Relaxed structures: Fd-3m Ge(100) on P42/mnm GeO2(100)

3 cells of Ge(100) on 4 of GeO2(100), with [001] along [001]; the film is strained by +3.7% and +1.6% in the plane and −2.4% along its normal. The learned potential PET-MAD placed the film on the substrate, for up to three pairs of terminations. DFT then relaxed up to 6 Å on each side of the interface, with the rest of the substrate held and the rest of the film rigid, and the same atoms of each slab alone.

The strained slab of Fd-3m Ge(100) alone (Ge48H6), relaxed in r2SCAN+rVV10:
54
Lattice="-5.7505 0 0 -2.8753 -8.7991 0 0 0 35.84" pbc="T T F"
Ge -6.696 -7.474 7.018
Ge -2.233 -2.709 7.478
Ge -5.036 -5.739 7.843
Ge -2.703 -0.49 8.424
Ge -2.762 -6.545 8.549
Ge -5.835 -3.5 8.521
Ge -4.147 -2.171 9.835
Ge -4.126 -8.075 9.985
Ge -7.15 -5.092 10.027
Ge -5.602 -6.572 11.339
Ge -5.558 -0.714 11.346
Ge -2.769 -3.573 11.373
Ge -7.053 -8.007 12.739
Ge -4.178 -5.074 12.739
Ge -1.303 -2.141 12.739
Ge -2.74 -6.541 14.12
Ge -5.616 -3.608 14.12
Ge -2.74 -0.675 14.12
Ge -4.178 -8.007 15.5
Ge -7.053 -5.074 15.5
Ge -4.178 -2.141 15.5
Ge -5.616 -6.541 16.88
Ge -2.74 -3.608 16.88
Ge -5.616 -0.675 16.88
Ge -7.053 -8.007 18.26
Ge -4.178 -5.074 18.26
Ge -1.303 -2.141 18.26
Ge -2.74 -6.541 19.64
Ge -5.616 -3.608 19.64
Ge -2.74 -0.675 19.64
Ge -4.178 -8.007 21.02
Ge -7.053 -5.074 21.02
Ge -4.178 -2.141 21.02
Ge -5.616 -6.541 22.401
Ge -2.74 -3.608 22.401
Ge -5.616 -0.675 22.401
Ge -7.054 -8.006 23.783
Ge -4.178 -5.073 23.783
Ge -1.303 -2.14 23.783
Ge -2.742 -6.54 25.173
Ge -5.617 -3.607 25.173
Ge -2.742 -0.674 25.173
Ge -4.182 -8.004 26.547
Ge -7.057 -5.071 26.547
Ge -4.182 -2.138 26.547
Ge -5.609 -6.529 27.891
Ge -2.733 -3.596 27.891
Ge -5.609 -0.663 27.891
H -7.6 -8.63 28.81
H -6.472 -7.347 28.841
H -4.725 -5.697 28.81
H -3.596 -4.414 28.841
H -1.85 -2.764 28.81
H -0.721 -1.481 28.841
